Relaxed structures from a DFT study of Nb on C's site in C (Fd-3m)

They can include metastable forms and reference structures, such as a clean host or a free molecule. Learned potentials proposed many of the starting structures, and made any amorphous part.

A periodic cell (C255Nb, charge +1), relaxed in HSE06:
256
Lattice="-7.0907 7.0907 7.0907 7.0907 -7.0907 7.0907 7.0907 7.0907 -7.0907" pbc="T T T"
C 6.202 6.198 -6.197
C 7.087 5.319 -5.317
C 5.319 7.087 -5.313
C 6.203 4.43 -4.43
C 4.435 6.204 -4.428
C 3.552 3.546 -3.543
C 7.088 3.545 -3.546
C 5.32 5.318 -3.544
C 3.554 7.098 -3.545
C 2.671 2.663 -2.655
C 6.204 2.659 -2.659
C 4.437 4.433 -2.658
C 7.974 4.433 -2.662
C 2.676 6.22 -2.66
C 6.205 6.205 -2.659
C 4.435 7.98 -2.661
C 3.552 1.775 -1.772
C 7.088 1.772 -1.773
C 5.321 3.546 -1.772
C 8.86 3.546 -1.772
C 1.802 3.557 -1.76
C 3.555 5.323 -1.772
C 7.09 5.319 -1.772
C 1.778 7.097 -1.777
C 5.32 7.092 -1.774
C 3.544 8.865 -1.78
C 10.583 1.722 -1.72
C 2.669 0.89 -0.883
C 6.203 0.888 -0.888
C 4.437 2.66 -0.885
C 7.974 2.655 -0.885
C 2.676 4.438 -0.879
C 6.205 4.431 -0.887
C 0.896 6.216 -0.882
C 4.435 6.205 -0.889
C 2.655 7.98 -0.897
C 9.713 0.858 -0.85
C 0.945 2.661 -0.834
C 0.004 -0.005 0.007
C 3.549 0.007 -0.006
C 7.087 0.001 0.001
C 10.631 -0.022 0.023
C 1.804 1.774 0.028
C 5.32 1.774 0
C 8.848 1.767 0.015
C 0.021 3.549 0.023
C 3.555 3.545 0.005
C 7.09 3.546 0.001
C 1.779 5.321 0.003
C 5.319 5.316 -0.002
C -0.001 7.094 0.001
C 3.543 7.089 -0.01
C 1.745 8.865 -0.032
C 2.606 9.752 0.828
C 2.654 -0.874 0.876
C 6.202 -0.88 0.88
C 9.745 -0.896 0.898
C 0.892 0.888 0.893
C 4.435 0.889 0.886
C 7.969 0.885 0.894
C 11.521 0.879 0.896
C -0.879 2.66 0.896
C 2.676 2.658 0.902
C 6.205 2.659 0.887
C 9.748 2.655 0.889
C 0.896 4.436 0.898
C 4.435 4.428 0.887
C 7.976 4.432 0.887
C -0.885 6.212 0.894
C 2.661 6.204 0.886
C 6.197 6.201 0.883
C 0.879 7.978 0.88
C 4.422 7.977 0.866
C 0.874 11.527 0.876
C 3.483 8.871 1.685
C 3.541 -1.75 1.751
C 7.095 -1.766 1.768
C 10.64 -1.779 1.78
C 1.772 0.003 1.774
C 5.319 0.005 1.769
C 8.862 0.001 1.776
C 0.003 1.771 1.778
C 3.554 1.773 1.78
C 7.088 1.773 1.775
C 10.636 1.772 1.775
C -1.772 3.545 1.775
C 1.778 3.541 1.78
C 5.32 3.544 1.774
C 8.862 3.546 1.773
C -0.001 5.319 1.776
C 3.543 5.308 1.771
C 7.088 5.32 1.775
C -1.774 7.093 1.775
C 1.766 7.086 1.768
C 5.308 7.09 1.772
C -0.006 8.861 1.769
C -1.774 10.627 1.78
C 1.75 10.64 1.751
C 2.622 -2.623 2.631
C 9.76 -2.656 2.662
C 6.208 -2.645 2.655
C 0.878 -0.879 2.658
C 4.43 -0.877 2.651
C 7.983 -0.88 2.661
C -0.887 0.887 2.661
C 2.66 0.887 2.66
C 6.204 0.888 2.659
C 9.751 0.888 2.66
C -2.659 2.659 2.659
C 0.887 2.655 2.662
C 4.435 2.656 2.662
C 7.976 2.659 2.658
C -0.888 4.43 2.66
C 2.655 4.421 2.662
C 6.204 4.428 2.659
C -2.659 6.205 2.658
C 0.879 6.198 2.661
C 4.422 6.184 2.659
C -0.889 7.977 2.659
C 2.644 7.973 2.655
C -2.657 9.746 2.662
C 0.876 9.751 2.651
C 3.492 -3.493 3.495
C 1.758 -1.758 3.54
C 5.326 -1.758 3.537
C 8.895 -1.745 3.547
C -0.003 0.003 3.546
C 3.545 0.002 3.545
C 7.094 0.005 3.544
C -1.773 1.773 3.545
C 1.772 1.77 3.547
C 5.317 1.772 3.546
C 8.863 1.774 3.543
C -0.008 3.536 3.546
C 3.544 3.538 3.548
C 7.089 3.544 3.543
C -1.775 5.318 3.543
C 1.745 5.286 3.547
C 5.315 5.307 3.548
C -3.544 7.092 3.543
C -0.006 7.087 3.544
C -1.773 8.863 3.546
C 1.757 8.854 3.537
C 7.178 -3.483 3.553
C 3.483 7.003 3.553
C 4.444 -2.634 4.419
C 8.036 -2.606 4.434
C 2.657 -0.884 4.428
C 6.212 -0.877 4.433
C 0.885 0.885 4.432
C 4.431 0.887 4.432
C 7.977 0.889 4.428
C -0.89 2.655 4.429
C 2.658 2.653 4.433
C 6.201 2.656 4.428
C 9.748 2.66 4.426
C -2.661 4.433 4.426
C 0.87 4.414 4.431
C 4.427 4.419 4.436
C 7.976 4.428 4.428
C 2.606 6.145 4.434
C -4.429 6.205 4.428
C -0.89 6.204 4.428
C 6.204 6.184 4.441
C -2.657 7.98 4.428
C 0.876 7.969 4.433
C 2.633 9.737 4.419
C 6.507 -4.263 4.601
C 4.262 7.674 4.601
C 3.545 -1.77 5.319
C 7.112 -1.75 5.322
C 1.772 0 5.319
C 5.318 0.002 5.318
C -0.002 1.77 5.317
C 3.545 1.769 5.318
C 7.083 1.773 5.309
C -1.775 3.546 5.311
C 1.767 3.535 5.318
C 5.315 3.538 5.319
C 8.858 3.545 5.308
C -3.546 5.323 5.308
C -0.007 5.312 5.314
C 3.533 5.288 5.33
C 7.092 5.308 5.32
C -5.308 7.089 5.32
C -1.774 7.098 5.309
C 1.75 7.069 5.322
C 7.178 -5.311 5.38
C 5.368 -3.493 5.371
C 5.31 7.003 5.38
C 6.208 -6.209 6.219
C 4.444 -4.445 6.23
C 2.661 -2.662 6.202
C 6.232 -2.623 6.241
C 0.886 -0.886 6.205
C 4.435 -0.884 6.206
C -0.887 0.886 6.201
C 2.659 0.885 6.204
C 6.203 0.887 6.203
C -2.663 2.663 6.192
C 0.886 2.655 6.201
C 4.43 2.653 6.205
C 7.961 2.658 6.187
C -4.439 4.438 6.188
C -0.89 4.435 6.194
C 2.652 4.415 6.211
C 6.201 4.421 6.208
C -2.659 6.22 6.187
C 0.874 6.194 6.209
C 4.429 6.145 6.257
C 5.326 -5.327 7.106
C 3.545 -3.545 7.094
C 1.772 -1.773 7.091
C 5.323 -1.758 7.105
C -0.003 0.002 7.093
C 3.544 0 7.091
C -1.776 1.775 7.08
C 1.774 1.771 7.089
C 5.316 1.77 7.091
C 0.001 3.547 7.081
C 3.545 3.535 7.096
C 7.083 3.541 7.085
C -3.558 3.557 7.061
C -5.322 5.321 7.084
C -1.775 5.346 7.059
C 1.769 5.311 7.094
C 5.316 5.286 7.118
C -2.662 4.484 7.918
C 4.435 -2.658 7.98
C 2.658 -0.886 7.978
C 0.889 0.893 7.974
C 4.431 0.885 7.978
C -0.887 2.668 7.957
C 2.662 2.655 7.978
C 6.201 2.655 7.976
C 0.886 4.429 7.977
C 4.432 4.414 7.993
C -1.78 3.608 8.776
C 3.544 -1.772 8.864
C 1.77 0.002 8.866
C 0 1.782 8.863
C 3.546 1.77 8.865
C 1.782 3.547 8.862
C -2.829 2.828 9.447
C 2.659 -2.66 9.749
C -0.855 0.854 9.718
C 2.662 0.886 9.75
C 0.907 2.668 9.75
C 0.889 -0.89 9.756
C 3.545 -3.545 10.633
C 1.774 -1.775 10.635
C 0 -0.001 10.646
C 1.784 1.775 10.639
Nb -2.074 2.074 10.937
C 0.907 0.886 11.532
C 0.886 -0.887 13.293

A periodic cell (C255Nb, net moment 1 μB), relaxed in HSE06:
256
Lattice="-7.0907 7.0907 7.0907 7.0907 -7.0907 7.0907 7.0907 7.0907 -7.0907" pbc="T T T"
C 6.201 6.2 -6.195
C 7.086 5.32 -5.315
C 5.316 7.089 -5.311
C 6.202 4.43 -4.43
C 4.431 6.203 -4.428
C 3.546 3.544 -3.544
C 5.317 5.316 -3.545
C 3.548 7.095 -3.544
C 2.664 2.661 -2.655
C 4.433 4.43 -2.66
C 7.974 4.431 -2.662
C 2.668 6.214 -2.659
C 6.204 6.203 -2.662
C 4.432 7.978 -2.662
C 3.547 1.774 -1.772
C 7.088 1.772 -1.772
C 5.319 3.538 -1.779
C 8.861 3.543 -1.772
C 1.789 3.553 -1.761
C 3.549 5.32 -1.774
C 7.091 5.312 -1.779
C 1.774 7.095 -1.774
C 5.319 7.089 -1.778
C 3.543 8.865 -1.778
C 10.582 1.749 -1.708
C 2.663 0.89 -0.882
C 6.202 0.887 -0.886
C 4.433 2.658 -0.886
C 7.972 2.655 -0.882
C 2.668 4.436 -0.881
C 6.204 4.418 -0.9
C 0.89 6.214 -0.881
C 4.434 6.2 -0.895
C 2.654 7.98 -0.895
C 9.705 0.884 -0.836
C 0.93 2.662 -0.836
C 0 -0.001 0.01
C 3.545 0.006 -0.003
C 7.084 0.001 0.004
C 10.625 -0.011 0.025
C 1.796 1.777 0.027
C 5.317 1.773 0.001
C 8.839 1.769 0.027
C 3.55 3.545 0.004
C 7.089 3.54 -0.003
C 0.01 3.556 0.025
C 1.776 5.322 0.005
C 5.321 5.294 -0.026
C -0.001 7.096 0.004
C 3.544 7.09 -0.009
C 1.748 8.867 -0.026
C 6.206 6.161 0.837
C 2.615 9.752 0.837
C 2.654 -0.877 0.882
C 6.2 -0.882 0.883
C 9.742 -0.893 0.9
C 0.89 0.889 0.896
C 4.432 0.888 0.887
C 7.962 0.886 0.901
C 11.518 0.883 0.899
C -0.883 2.663 0.899
C 2.672 2.659 0.901
C 6.203 2.657 0.887
C 9.745 2.656 0.896
C 0.892 4.438 0.9
C 4.435 4.427 0.883
C 7.981 4.422 0.882
C -0.887 6.218 0.901
C 2.662 6.208 0.888
C 0.881 7.981 0.883
C 4.431 7.977 0.863
C 0.876 11.527 0.882
C 5.341 7.038 1.709
C 3.492 8.887 1.709
C 3.537 -1.756 1.762
C 7.088 -1.771 1.773
C 10.635 -1.778 1.78
C 1.77 0.004 1.775
C 5.316 0.002 1.773
C 8.857 -0.001 1.78
C 0.001 1.774 1.779
C 3.552 1.774 1.78
C 7.083 1.771 1.78
C 10.634 1.772 1.779
C -1.772 3.547 1.779
C 1.778 3.546 1.78
C 5.318 3.543 1.773
C 8.865 3.541 1.775
C 0 5.324 1.78
C 3.547 5.316 1.773
C 7.097 5.301 1.762
C -1.772 7.098 1.78
C 1.77 7.093 1.773
C -0.003 8.865 1.773
C -1.775 10.629 1.78
C 1.755 10.643 1.762
C 6.197 -2.65 2.659
C 9.752 -2.659 2.663
C 2.624 -2.624 2.656
C 0.877 -0.877 2.66
C 4.429 -0.881 2.656
C 7.976 -0.884 2.663
C -0.888 0.888 2.663
C 2.66 0.888 2.661
C 6.201 0.887 2.662
C 9.747 0.886 2.663
C -2.658 2.658 2.663
C 0.887 2.659 2.663
C 4.434 2.658 2.662
C 7.975 2.658 2.661
C -0.887 4.433 2.663
C 2.659 4.429 2.663
C 6.206 4.427 2.656
C -2.658 6.206 2.661
C 0.883 6.205 2.663
C 4.438 6.196 2.659
C -0.888 7.98 2.662
C 2.65 7.984 2.659
C -2.659 9.747 2.662
C 0.88 9.752 2.656
C 3.506 -3.506 3.525
C 1.755 -1.756 3.542
C 5.317 -1.767 3.546
C 8.88 -1.755 3.55
C -0.004 0.004 3.545
C 3.546 0.002 3.545
C 7.089 0.002 3.547
C -1.773 1.773 3.546
C 1.774 1.773 3.546
C 5.317 1.773 3.546
C 8.861 1.773 3.546
C -3.542 3.542 3.545
C -0.004 3.542 3.547
C 3.546 3.544 3.547
C 7.089 3.544 3.545
C -1.773 5.32 3.546
C 1.755 5.301 3.55
C 5.317 5.312 3.546
C -3.544 7.092 3.545
C -0.002 7.092 3.547
C -1.773 8.863 3.546
C 1.766 8.863 3.546
C -0.002 10.635 3.545
C 7.13 -3.505 3.567
C 3.505 7.051 3.567
C 4.438 -2.65 4.433
C 8.012 -2.624 4.436
C 2.659 -0.884 4.428
C 6.206 -0.881 4.435
C 0.887 0.886 4.429
C 4.434 0.887 4.43
C 7.975 0.888 4.431
C -0.888 2.658 4.429
C 2.66 2.658 4.431
C 6.201 2.658 4.43
C 9.747 2.659 4.429
C -2.66 4.433 4.429
C 0.876 4.423 4.431
C 4.429 4.426 4.435
C 7.976 4.429 4.428
C -4.43 6.205 4.428
C -0.888 6.206 4.431
C 2.623 6.169 4.436
C 6.197 6.196 4.433
C -2.659 7.98 4.43
C 0.88 7.975 4.435
C -0.888 9.747 4.43
C 2.65 9.743 4.433
C 6.398 -4.238 4.649
C 4.237 7.783 4.649
C 3.547 -1.771 5.319
C 7.097 -1.756 5.33
C 1.778 -0.001 5.311
C 5.318 0.002 5.319
C 0.001 1.772 5.312
C 3.552 1.771 5.312
C 7.083 1.774 5.312
C -1.774 3.547 5.312
C 1.77 3.541 5.316
C 5.316 3.543 5.319
C 8.857 3.546 5.311
C -3.547 5.324 5.311
C -0.005 5.316 5.316
C 3.537 5.301 5.33
C 7.088 5.316 5.319
C -5.317 7.093 5.319
C -1.775 7.098 5.312
C 1.755 7.083 5.33
C 7.143 -5.294 5.383
C 5.341 -3.492 5.383
C 5.294 7.038 5.383
C 6.203 -6.204 6.229
C 4.432 -4.432 6.229
C 2.662 -2.662 6.204
C 0.892 -0.893 6.192
C 4.435 -0.882 6.208
C -0.883 0.883 6.193
C 2.672 0.886 6.19
C 6.203 0.888 6.205
C -2.663 2.663 6.193
C 0.89 2.656 6.196
C 4.432 2.657 6.205
C 7.962 2.659 6.19
C -4.439 4.438 6.192
C -0.89 4.436 6.196
C 2.654 4.422 6.21
C 6.2 4.427 6.208
C -2.66 6.218 6.19
C 0.876 6.2 6.21
C 6.207 -2.615 6.255
C 4.428 6.16 6.255
C 5.317 -5.318 7.108
C 3.544 -3.545 7.101
C 1.776 -1.777 7.087
C 5.321 -1.749 7.118
C 0.01 -0.011 7.066
C 3.55 0.001 7.087
C -1.773 1.773 7.074
C 1.796 1.769 7.065
C 5.317 1.773 7.091
C 0 3.546 7.081
C 3.545 3.54 7.095
C 7.085 3.545 7.087
C -3.557 3.556 7.066
C -5.323 5.322 7.087
C -1.777 5.342 7.065
C 1.768 5.314 7.096
C 5.314 5.294 7.118
C 0.929 0.884 7.928
C -2.662 4.476 7.928
C 4.434 -2.655 7.986
C 2.668 -0.891 7.972
C 4.433 0.887 7.978
C -0.887 2.659 7.953
C 2.663 2.655 7.974
C 6.202 2.658 7.978
C 0.882 4.428 7.979
C 4.431 4.418 7.992
C 0.052 1.749 8.799
C -1.797 3.598 8.799
C 3.549 -1.775 8.866
C 1.789 -0.007 8.853
C 3.547 1.772 8.863
C 1.774 3.543 8.864
C -0.694 0.694 9.533
C -2.852 2.852 9.533
C 0.92 -0.921 9.747
C 2.664 0.884 9.747
C 0.894 2.652 9.75
C 2.667 -2.668 9.751
C 1.789 -1.79 10.633
C 0.038 -0.039 10.616
Nb -1.774 1.773 10.638
C 1.778 1.773 10.637
C 0.894 0.893 11.524
C 0.882 -0.883 13.294

A periodic cell (C255Nb, charge -1, net moment 2 μB), relaxed in HSE06:
256
Lattice="-7.0907 7.0907 7.0907 7.0907 -7.0907 7.0907 7.0907 7.0907 -7.0907" pbc="T T T"
C 6.2 6.202 -6.2
C 7.084 5.323 -5.318
C 5.316 7.091 -5.315
C 6.202 4.431 -4.431
C 4.432 6.205 -4.429
C 3.548 3.545 -3.544
C 7.088 3.545 -3.547
C 5.318 5.318 -3.545
C 3.551 7.097 -3.544
C 2.665 2.662 -2.656
C 4.433 4.431 -2.66
C 7.972 4.434 -2.663
C 2.672 6.218 -2.659
C 6.203 6.205 -2.661
C 4.434 7.98 -2.66
C 3.548 1.774 -1.772
C 7.088 1.771 -1.772
C 5.319 3.539 -1.779
C 8.861 3.543 -1.775
C 1.792 3.556 -1.762
C 3.551 5.323 -1.773
C 7.09 5.314 -1.779
C 1.777 7.097 -1.773
C 5.319 7.091 -1.775
C 3.545 8.865 -1.775
C 10.584 1.744 -1.721
C 2.663 0.89 -0.884
C 6.202 0.887 -0.887
C 4.433 2.658 -0.887
C 7.972 2.655 -0.884
C 2.67 4.437 -0.88
C 6.204 4.418 -0.9
C 0.892 6.215 -0.88
C 4.435 6.202 -0.891
C 2.656 7.981 -0.891
C 9.705 0.885 -0.842
C 0.93 2.661 -0.842
C -0.003 0.002 0.002
C 3.545 0.006 -0.004
C 7.084 0 0.005
C 10.625 -0.01 0.02
C 1.796 1.778 0.024
C 5.318 1.773 0
C 8.839 1.768 0.024
C 3.551 3.545 0.005
C 7.09 3.539 -0.004
C 0.01 3.556 0.02
C 1.777 5.323 0.005
C 5.323 5.294 -0.024
C -0.001 7.097 0.005
C 3.547 7.093 -0.002
C 1.748 8.868 -0.024
C 6.205 6.16 0.842
C 2.614 9.751 0.842
C 2.653 -0.875 0.881
C 6.2 -0.882 0.884
C 9.744 -0.892 0.897
C 0.888 0.89 0.891
C 4.432 0.888 0.887
C 7.963 0.887 0.9
C 11.519 0.883 0.893
C -0.884 2.662 0.893
C 2.672 2.659 0.9
C 6.203 2.657 0.887
C 9.747 2.655 0.891
C 0.892 4.437 0.897
C 4.435 4.427 0.884
C 7.982 4.421 0.881
C -0.887 6.218 0.9
C 2.662 6.208 0.89
C 0.881 7.981 0.884
C 4.435 7.981 0.878
C 0.875 11.528 0.881
C 5.347 7.039 1.721
C 3.493 8.892 1.721
C 3.534 -1.753 1.762
C 7.088 -1.77 1.775
C 10.636 -1.777 1.779
C 1.768 0.006 1.773
C 5.316 0.003 1.773
C 8.858 0 1.779
C 0 1.774 1.775
C 3.551 1.774 1.779
C 7.084 1.771 1.779
C 10.636 1.771 1.775
C -1.772 3.545 1.775
C 1.777 3.545 1.779
C 5.319 3.543 1.773
C 8.867 3.539 1.773
C -0.001 5.323 1.779
C 3.547 5.316 1.775
C 7.101 5.298 1.762
C -1.772 7.097 1.779
C 1.77 7.093 1.775
C -0.003 8.865 1.773
C -1.775 10.63 1.779
C 1.752 10.647 1.762
C 6.2 -2.65 2.663
C 9.754 -2.657 2.663
C 2.614 -2.615 2.658
C 0.872 -0.873 2.66
C 4.428 -0.88 2.656
C 7.979 -0.882 2.663
C -0.89 0.889 2.66
C 2.659 0.888 2.66
C 6.201 0.888 2.662
C 9.75 0.887 2.661
C -2.657 2.656 2.66
C 0.885 2.658 2.661
C 4.434 2.658 2.662
C 7.976 2.657 2.66
C -0.888 4.431 2.661
C 2.656 4.427 2.663
C 6.207 4.426 2.656
C -2.657 6.205 2.66
C 0.881 6.202 2.663
C 4.435 6.196 2.663
C -0.888 7.98 2.662
C 2.65 7.981 2.663
C -2.658 9.747 2.662
C 0.88 9.753 2.656
C 3.493 -3.494 3.516
C 5.318 -1.767 3.546
C 1.748 -1.749 3.541
C -0.007 0.007 3.544
C 3.545 0.003 3.544
C 7.09 0.003 3.547
C -1.773 1.773 3.546
C 1.772 1.773 3.546
C 5.318 1.773 3.546
C 8.863 1.773 3.546
C -3.539 3.539 3.544
C -0.007 3.539 3.547
C 3.545 3.543 3.547
C 7.09 3.543 3.544
C -1.773 5.318 3.546
C 5.318 5.312 3.546
C -3.543 7.091 3.544
C -0.003 7.091 3.547
C -1.773 8.863 3.546
C 1.766 8.863 3.546
C 7.142 -3.494 3.575
C 8.887 -1.749 3.55
C 1.748 5.294 3.551
C 3.493 7.039 3.575
C 4.435 -2.65 4.428
C 8.021 -2.615 4.433
C 2.656 -0.882 4.428
C 6.207 -0.88 4.435
C 0.885 0.887 4.43
C 4.434 0.888 4.429
C 7.976 0.888 4.431
C -0.89 2.656 4.431
C 2.659 2.657 4.431
C 6.201 2.658 4.429
C 9.75 2.658 4.43
C -2.659 4.431 4.43
C 0.872 4.418 4.431
C 4.428 4.426 4.435
C 7.979 4.427 4.428
C -4.428 6.202 4.428
C -0.889 6.205 4.431
C 2.614 6.16 4.433
C 6.2 6.196 4.428
C -2.658 7.98 4.429
C 0.88 7.974 4.435
C -0.888 9.747 4.429
C 2.65 9.746 4.428
C 6.41 -4.226 4.638
C 4.225 7.771 4.638
C 3.547 -1.77 5.316
C 7.101 -1.753 5.329
C 1.777 0 5.312
C 5.319 0.003 5.318
C 0 1.771 5.316
C 3.551 1.771 5.312
C 7.084 1.774 5.312
C -1.775 3.545 5.316
C 1.768 3.539 5.318
C 5.316 3.543 5.318
C 8.858 3.545 5.312
C -3.546 5.323 5.312
C -0.007 5.314 5.318
C 3.534 5.298 5.329
C 7.088 5.316 5.316
C -5.316 7.093 5.316
C -1.775 7.097 5.312
C 1.752 7.08 5.329
C 7.142 -5.289 5.37
C 5.347 -3.494 5.37
C 5.288 7.039 5.37
C 6.2 -6.2 6.213
C 4.435 -4.436 6.213
C 2.662 -2.663 6.201
C 6.205 -2.615 6.249
C 0.892 -0.892 6.194
C 4.435 -0.882 6.207
C -0.884 0.883 6.198
C 2.672 0.887 6.191
C 6.203 0.888 6.204
C -2.662 2.662 6.198
C 0.888 2.655 6.2
C 4.432 2.657 6.204
C 7.963 2.659 6.191
C -4.438 4.437 6.194
C -0.89 4.434 6.2
C 2.653 4.421 6.21
C 6.2 4.427 6.207
C -2.659 6.218 6.191
C 0.875 6.199 6.21
C 4.43 6.16 6.249
C 5.318 -5.318 7.097
C 3.547 -3.547 7.093
C 1.777 -1.778 7.086
C 5.323 -1.749 7.115
C 0.01 -0.01 7.071
C 3.551 0 7.086
C -1.773 1.773 7.085
C 1.796 1.768 7.067
C 5.318 1.773 7.091
C -0.003 3.543 7.089
C 3.545 3.539 7.095
C 7.084 3.545 7.086
C -3.556 3.556 7.071
C -5.324 5.323 7.086
C -1.778 5.342 7.067
C 1.767 5.313 7.096
C 5.313 5.294 7.115
C 0.93 0.885 7.933
C -2.661 4.476 7.933
C 4.435 -2.657 7.982
C 2.67 -0.892 7.971
C 4.433 0.887 7.978
C -0.891 2.655 7.969
C 2.663 2.655 7.975
C 6.202 2.658 7.978
C 0.882 4.428 7.981
C 4.432 4.418 7.991
C 0.051 1.744 8.812
C -1.802 3.597 8.812
C 3.551 -1.777 8.864
C 1.792 -0.01 8.853
C 3.548 1.771 8.863
C 1.775 3.543 8.866
C -0.681 0.68 9.544
C -2.865 2.865 9.544
C 0.93 -0.931 9.748
C 2.665 0.883 9.747
C 2.672 -2.673 9.75
C 0.895 2.655 9.754
C 1.796 -1.797 10.631
C 0.051 -0.052 10.607
Nb -1.773 1.773 10.636
C 1.778 1.773 10.636
C 0.895 0.89 11.519
C 0.882 -0.883 13.292
